Relaxed structures: Au5Sn with Zn on 2 of 4 Sn sites

The cell and atoms relaxed within their starting symmetry. The learned potential PET-MAD chose the sites of any additives.

The crystal (Au20Sn2Zn2), relaxed in r2SCAN:
{"group": "C2", "cell": {"a": 11.292, "b": 10.041, "c": 8.757, "beta": 121.1}, "sites": [["Au", "4c", 0.0004, 0.9957, 0.6656], ["Au", "4c", 0.0025, 0.7577, 0.1669], ["Au", "4c", 0.0034, 0.2459, 0.166], ["Au", "4c", 0.0046, 0.5143, 0.6667], ["Au", "4c", 0.2392, 0.0801, 0.9966], ["Au", "4c", 0.2421, 0.8273, 0.8256], ["Au", "4c", 0.2453, 0.8307, 0.5024], ["Au", "4c", 0.2462, 0.0785, 0.3317], ["Au", "4c", 0.2478, 0.8328, 0.1621], ["Au", "4c", 0.2489, 0.5824, 0.3317], ["Sn", "2a", 0, 0.5009, 0], ["Sn", "2b", 0, 0.2563, 0.5], ["Zn", "2a", 0, 0.9987, 0], ["Zn", "2b", 0, 0.753, 0.5]]}
